Relaxed point defects in As2O3 (P21)

Each is one defect in a periodic cell, named by the atoms that it adds and removes. Nearby atoms may have rearranged, and its site needn't be the most stable one. Unless it was free, the lattice is the bulk crystal's, which may come from another functional.

One interstitial Cl atom (As32ClO48, charge -1), loosely relaxed in r2SCAN+rVV10:
81
Lattice="-6.1242 0 -8.7242 8.2115 -9.0102 0.1352 -8.2115 -9.0102 -0.1352" pbc="T T T"
O -9.658 -8.963 -8.685
As -1.599 -6.247 -8.639
O -1.55 -9.219 -8.276
O -9.688 -4.701 -8.312
O -6.085 -11.949 -8.204
As -9.14 -10.686 -8.199
As -9.297 -6.46 -8.228
O -6.691 -16.671 -8.132
As -1.042 -10.907 -7.994
O -6.591 -7.664 -8.04
O -6.482 -3.161 -8.029
O -12.259 -8.51 -7.938
O -4.051 -8.536 -7.947
As -5.703 -9.172 -7.692
As -5.805 -13.611 -7.583
O -4.002 -13.44 -7.559
As 2.476 -9.093 -7.498
As -5.7 -4.667 -7.454
O -3.964 -4.203 -7.547
Cl -8.752 -13.148 -7.376
As -3.417 -11.471 -5.544
O -5.101 -16.36 -5.362
As -3.368 -15.903 -5.435
O -5.104 -12.065 -5.364
As -3.35 -6.913 -5.386
O -5.029 -7.551 -5.296
O -5.044 -2.981 -5.286
As -3.318 -2.479 -5.301
As -8.046 -5.069 -5.053
O -2.48 -12.886 -5.009
O -10.789 -8.407 -4.997
As -8.021 -9.651 -4.919
O -2.464 -8.407 -4.947
As 0.178 -9.555 -4.829
O -7.599 -7.91 -4.774
O 0.615 -12.361 -4.671
O -2.558 -3.957 -4.68
O -7.577 -12.435 -4.489
O 0.621 -7.859 -4.502
As 0.172 -5.16 -4.532
O -6.565 -5.612 -4.173
O -6.542 -10.137 -4.007
O -3.493 -10.664 -3.904
O 1.628 -10.132 -3.924
As -6.144 -7.327 -3.883
O -3.459 -15.081 -3.825
As -6.026 -11.851 -3.817
As 2.065 -11.851 -3.724
As 2.166 -7.391 -3.66
O -3.42 -6.261 -3.689
O -3.485 -1.631 -3.696
O 1.639 -5.683 -3.581
O -0.887 -14.295 -3.476
O -9.119 -9.796 -3.487
O -0.933 -9.833 -3.416
As -2.552 -13.622 -3.324
As -2.614 -9.226 -3.326
As 5.625 -9.17 -3.081
O -0.936 -5.207 -3.071
As -2.665 -4.759 -3.052
O -2.197 -15.291 -1.089
As -0.332 -11.366 -1.135
As -0.518 -15.873 -1.04
O -4.332 -13.848 -0.992
O -2.089 -11.019 -0.999
O 3.576 -7.311 -1.039
As -0.334 -6.896 -0.962
As -0.386 -2.465 -0.991
O -2.04 -6.35 -0.91
O -2.118 -1.994 -0.911
O 0.278 -9.748 -0.684
As -5.094 -8.536 -0.713
As 3.135 -8.97 -0.639
O 0.296 -14.367 -0.519
O -4.621 -6.801 -0.549
As 2.661 -3.64 -0.485
O 0.391 -0.916 -0.524
O 0.492 -5.427 -0.373
As 3.139 -13.224 -0.305
O -4.607 -11.218 -0.128
O 3.553 -11.492 -0.031

One interstitial Cl atom (As32ClO48, charge +1), loosely relaxed in r2SCAN+rVV10:
81
Lattice="-6.1242 0 -8.7242 8.2115 -9.0102 0.1352 -8.2115 -9.0102 -0.1352" pbc="T T T"
O -9.761 -9.267 -8.654
O -9.794 -13.737 -8.647
O -9.685 -4.698 -8.379
O -6.43 -12.323 -8.308
O -1.574 -9.179 -8.229
O -6.693 -7.816 -8.158
As -9.256 -6.422 -8.245
As -1.089 -6.433 -8.181
O -6.645 -16.864 -8.143
O -6.639 -3.306 -8.123
As -1.07 -10.892 -8.042
O -12.259 -8.597 -7.885
O -4.118 -8.607 -7.759
O -4.054 -4.189 -7.789
As -5.695 -13.827 -7.676
O -3.993 -13.298 -7.698
As -5.778 -9.236 -7.619
As -5.759 -4.757 -7.603
As 2.489 -9.262 -7.441
Cl -8.845 -11.592 -6.937
As -3.468 -11.413 -5.466
As -3.486 -6.85 -5.481
As -3.403 -15.928 -5.429
As -3.503 -2.394 -5.385
O -5.111 -16.464 -5.348
O -5.174 -11.947 -5.321
O -5.17 -7.442 -5.3
O -5.166 -3.03 -5.262
O -10.779 -8.4 -5.002
O -2.579 -8.319 -4.998
O -2.599 -12.872 -4.908
As 0.123 -9.484 -4.869
O -2.577 -3.848 -4.875
As 0.094 -13.996 -4.801
As -8.076 -9.388 -4.789
As 0.156 -5.043 -4.744
O -7.674 -12.309 -4.588
O 0.487 -12.262 -4.581
O 0.574 -7.771 -4.598
O -7.671 -7.681 -4.483
O 1.582 -10.031 -3.965
O -6.605 -5.435 -4.046
O -3.529 -10.575 -3.852
O -6.607 -10.008 -3.939
O -3.515 -15.144 -3.797
As -6.155 -11.735 -3.802
As -6.115 -7.133 -3.773
O -3.534 -6.107 -3.822
O 1.619 -5.562 -3.836
As 1.977 -11.761 -3.696
As 2.075 -7.296 -3.719
O -3.546 -1.625 -3.743
O -9.194 -9.704 -3.395
O -0.974 -9.684 -3.438
As -2.658 -9.093 -3.368
O -0.973 -14.201 -3.347
As -2.678 -13.656 -3.273
O -0.971 -5.275 -3.347
As -2.651 -4.655 -3.256
As 5.522 -9.155 -3.079
As -0.229 -11.515 -1.169
O -2.054 -11.118 -1.216
As -0.395 -16.105 -1.069
As -0.418 -7.023 -1.069
O -2.065 -15.467 -1.008
O -2.093 -6.411 -0.994
As -0.417 -2.498 -1.026
O -2.077 -1.853 -0.906
O -4.752 -11.554 -0.74
As -5.217 -8.554 -0.691
O 0.52 -14.663 -0.558
O 0.391 -9.979 -0.58
As 2.988 -4.385 -0.592
As 3.106 -8.712 -0.475
O -4.601 -6.919 -0.469
O 0.444 -5.571 -0.5
O 0.51 -1.082 -0.456
As 3.19 -13.187 -0.44
O 3.581 -6.978 -0.385
O 3.6 -11.457 -0.233
As -3.311 -10.938 -0.093

One interstitial Cl atom (As32ClO48, atomic moments summing to 0.8 μB), relaxed in r2SCAN+rVV10:
81
Lattice="-6.1242 0 -8.7242 8.2115 -9.0102 0.1352 -8.2115 -9.0102 -0.1352" pbc="T T T"
O -9.853 -13.669 -8.743
As -9.493 -11.074 -8.742
O -9.825 -9.328 -8.685
O -6.39 -12.289 -8.414
O -9.709 -4.751 -8.394
As -9.296 -6.491 -8.27
O -1.602 -9.206 -8.168
As -1.141 -6.332 -8.197
O -6.678 -16.844 -8.106
O -6.701 -7.813 -8.134
O -6.697 -3.303 -8.085
As -1.105 -10.921 -8.023
O -12.279 -8.632 -7.862
O -4.092 -4.077 -7.868
O -4.148 -8.604 -7.759
As -5.742 -13.792 -7.722
O -4.014 -13.342 -7.679
As -5.806 -9.283 -7.673
As -5.744 -4.723 -7.588
As 2.468 -9.251 -7.419
Cl -8.519 -11.555 -6.647
As -3.51 -11.425 -5.516
As -3.513 -6.866 -5.46
O -5.097 -16.441 -5.354
As -3.383 -15.932 -5.443
As -3.395 -2.451 -5.437
O -5.218 -11.941 -5.323
O -5.102 -3.008 -5.332
O -5.19 -7.46 -5.242
O -2.616 -12.872 -4.958
O -10.767 -8.406 -5.018
O -2.573 -8.322 -5.013
As 0.15 -9.469 -4.913
O -2.565 -3.936 -4.88
As 0.131 -13.984 -4.805
As -8.054 -9.316 -4.786
O 0.544 -12.247 -4.655
O 0.598 -7.765 -4.599
As 0.239 -5.002 -4.643
O -7.673 -7.614 -4.355
O -7.647 -12.331 -4.234
O 1.623 -10.024 -4.034
O -6.564 -5.379 -4.034
O -3.52 -10.579 -3.908
O -6.594 -9.954 -3.916
O -3.46 -15.144 -3.812
As 2.036 -11.75 -3.763
O -3.536 -6.142 -3.787
O -3.479 -1.665 -3.797
As -6.072 -11.658 -3.723
As 2.109 -7.343 -3.703
As -6.095 -7.078 -3.703
O 1.667 -5.612 -3.721
O -0.952 -9.711 -3.495
O -0.948 -14.122 -3.356
O -9.18 -9.693 -3.398
As -2.638 -9.119 -3.384
As -2.67 -13.626 -3.303
O -0.971 -5.366 -3.341
As -2.631 -4.7 -3.242
As 5.53 -9.179 -3.104
As -0.303 -11.462 -1.268
O -2.075 -11.039 -1.227
As -0.431 -16.118 -1.043
O -2.08 -15.43 -0.993
O -4.821 -11.551 -0.998
As -0.422 -7.032 -1.047
O -2.121 -6.479 -1.012
As -0.458 -2.503 -0.991
O -2.124 -1.862 -0.896
As -5.225 -8.635 -0.686
As 2.915 -4.296 -0.714
O 0.518 -14.687 -0.565
O 0.386 -9.943 -0.648
O -4.639 -6.963 -0.487
O 0.379 -5.545 -0.479
As 3.159 -13.222 -0.429
As 3.103 -8.719 -0.446
O 3.571 -6.988 -0.381
O 0.447 -1.069 -0.437
O 3.57 -11.49 -0.217
